Relaxed surfaces of MgLi3SbTe3Cs4 (C2/m)

Miller indices refer to the conventional cell with roughly a = 14.1 Å, b = 14.1 Å, c = 8.4 Å, beta = 90.0°. A slab's termination, or an adsorbate's site, needn't be the most stable one. Unless it was free, the lattice is the bulk crystal's, which may come from another functional.

A (001) slab (16 Cs, 12 Li, 4 Mg, 4 Sb and 12 Te atoms), relaxed in r2SCAN+rVV10:
48
Lattice="9.9926 0 0 -0.0016 9.9926 0 0 0 30.7987" pbc="T T F"
Cs 1.3 1.3 8.196
Cs 6.198 1.235 8.3
Cs 1.234 6.199 8.3
Cs 6.254 6.255 8.335
Sb 8.778 8.779 9.615
Te 8.726 3.716 9.741
Te 3.759 3.76 9.723
Te 3.715 8.727 9.741
Mg 8.818 1.179 11.181
Li 3.67 1.278 11.198
Li 1.278 3.67 11.198
Li 6.217 3.772 11.194
Li 3.771 6.218 11.194
Li 8.719 6.325 11.186
Li 6.324 8.72 11.186
Mg 1.178 8.818 11.181
Te 6.277 1.267 12.643
Te 1.266 6.277 12.643
Sb 1.221 1.222 12.719
Te 6.232 6.233 12.667
Cs 3.746 3.746 14.084
Cs 8.751 3.785 14.108
Cs 3.784 8.752 14.108
Cs 8.701 8.703 14.177
Cs 1.285 1.285 16.622
Cs 6.202 1.236 16.691
Cs 1.235 6.203 16.691
Cs 6.241 6.242 16.715
Te 3.754 3.755 18.132
Sb 8.765 8.766 18.08
Te 8.72 3.711 18.155
Te 3.709 8.721 18.155
Mg 8.808 1.17 19.618
Li 3.662 1.267 19.613
Li 1.267 3.662 19.613
Li 6.215 3.77 19.604
Li 3.769 6.216 19.604
Li 8.709 6.318 19.601
Li 6.317 8.71 19.601
Mg 1.168 8.809 19.618
Te 6.272 1.261 21.058
Te 6.227 6.228 21.076
Te 1.26 6.272 21.058
Sb 1.208 1.209 21.183
Cs 3.733 3.733 22.463
Cs 8.752 3.789 22.499
Cs 3.788 8.753 22.499
Cs 8.687 8.688 22.602

A (110) slab (16 Cs, 12 Li, 4 Mg, 4 Sb and 12 Te atoms), relaxed in r2SCAN+rVV10:
48
Lattice="8.4379 0 0 0.0057 9.9926 0 0 0 33.9409" pbc="T T F"
Cs 5.836 3.729 8.008
Cs 5.749 8.769 8.021
Te 1.804 3.755 8.343
Te 1.743 8.721 8.387
Li 0.686 6.202 8.572
Li 0.642 1.286 8.658
Te 7.125 6.274 10.596
Sb 7.075 1.22 10.666
Li 0.221 3.673 10.676
Cs 3.245 1.289 10.848
Mg 0.211 8.807 10.787
Cs 3.202 6.206 10.896
Mg 0.098 1.176 13.141
Cs 5.638 3.784 13.149
Cs 5.57 8.701 13.199
Te 1.533 3.719 13.305
Li 0.104 6.317 13.259
Sb 1.613 8.762 13.274
Te 7.005 1.273 15.65
Te 6.979 6.227 15.701
Li 0.036 8.712 15.665
Cs 2.96 1.238 15.819
Li 0.032 3.775 15.762
Cs 2.946 6.244 15.778
Cs 5.49 8.753 18.122
Cs 5.503 3.747 18.163
Te 1.47 3.764 18.24
Li 8.418 6.216 18.179
Li 8.413 1.279 18.276
Te 1.444 8.718 18.291
Te 6.917 6.272 20.636
Sb 6.836 1.229 20.667
Cs 2.879 1.29 20.742
Li 8.345 3.674 20.682
Cs 2.811 6.207 20.792
Mg 8.351 8.815 20.8
Cs 5.247 3.785 23.045
Cs 5.204 8.702 23.092
Mg 8.239 1.184 23.154
Te 1.324 3.717 23.345
Li 8.229 6.318 23.265
Sb 1.375 8.771 23.275
Li 7.807 8.705 25.283
Li 7.764 3.789 25.369
Te 6.707 1.27 25.554
Te 6.645 6.236 25.598
Cs 2.7 1.222 25.92
Cs 2.614 6.262 25.933

A (001) slab (24 Cs, 18 Li, 6 Mg, 6 Sb and 18 Te atoms), relaxed in r2SCAN+rVV10 with the first 24 atoms held:
72
Lattice="9.9926 0 0 -0.0016 9.9926 0 0 0 39.2366" pbc="T T F"
Cs 1.284 1.285 16.628
Cs 6.205 1.233 16.687
Cs 1.232 6.205 16.687
Cs 6.242 6.243 16.71
Te 3.76 3.76 18.128
Sb 8.76 8.762 18.088
Te 8.716 3.713 18.16
Te 3.711 8.717 18.16
Mg 8.811 1.172 19.618
Li 3.665 1.278 19.616
Li 1.278 3.666 19.616
Li 6.215 3.767 19.618
Li 3.766 6.216 19.618
Li 8.704 6.318 19.62
Li 6.316 8.705 19.62
Mg 1.17 8.811 19.618
Sb 1.221 1.221 21.149
Te 6.27 1.267 21.076
Te 6.222 6.223 21.109
Te 1.266 6.27 21.076
Cs 3.739 3.74 22.527
Cs 8.749 3.778 22.549
Cs 3.776 8.75 22.549
Cs 8.697 8.699 22.609
Cs 1.3 1.3 8.196
Cs 6.198 1.235 8.3
Cs 1.234 6.199 8.3
Cs 6.254 6.255 8.335
Sb 8.778 8.779 9.615
Te 8.726 3.716 9.741
Te 3.759 3.76 9.723
Te 3.715 8.727 9.741
Mg 8.818 1.179 11.181
Li 3.67 1.278 11.198
Li 1.278 3.67 11.198
Li 6.217 3.772 11.194
Li 3.771 6.218 11.194
Li 8.719 6.325 11.186
Li 6.324 8.72 11.186
Mg 1.178 8.818 11.181
Te 6.277 1.267 12.643
Te 1.266 6.277 12.643
Sb 1.221 1.222 12.719
Te 6.232 6.233 12.667
Cs 3.746 3.746 14.084
Cs 8.751 3.785 14.108
Cs 3.784 8.752 14.108
Cs 8.701 8.703 14.177
Cs 6.198 1.231 25.129
Cs 1.28 1.28 25.06
Cs 1.23 6.198 25.129
Cs 6.236 6.237 25.153
Sb 8.76 8.761 26.518
Te 3.749 3.75 26.57
Te 8.716 3.706 26.593
Te 3.704 8.716 26.593
Li 6.211 3.766 28.042
Li 3.765 6.211 28.042
Li 8.704 6.313 28.039
Li 6.312 8.705 28.039
Mg 8.804 1.165 28.056
Li 3.657 1.263 28.051
Li 1.262 3.658 28.051
Mg 1.164 8.804 28.056
Te 6.267 1.256 29.496
Te 6.223 6.224 29.514
Te 1.255 6.267 29.496
Sb 1.204 1.204 29.621
Cs 3.728 3.728 30.901
Cs 8.747 3.785 30.937
Cs 3.783 8.748 30.937
Cs 8.682 8.683 31.04
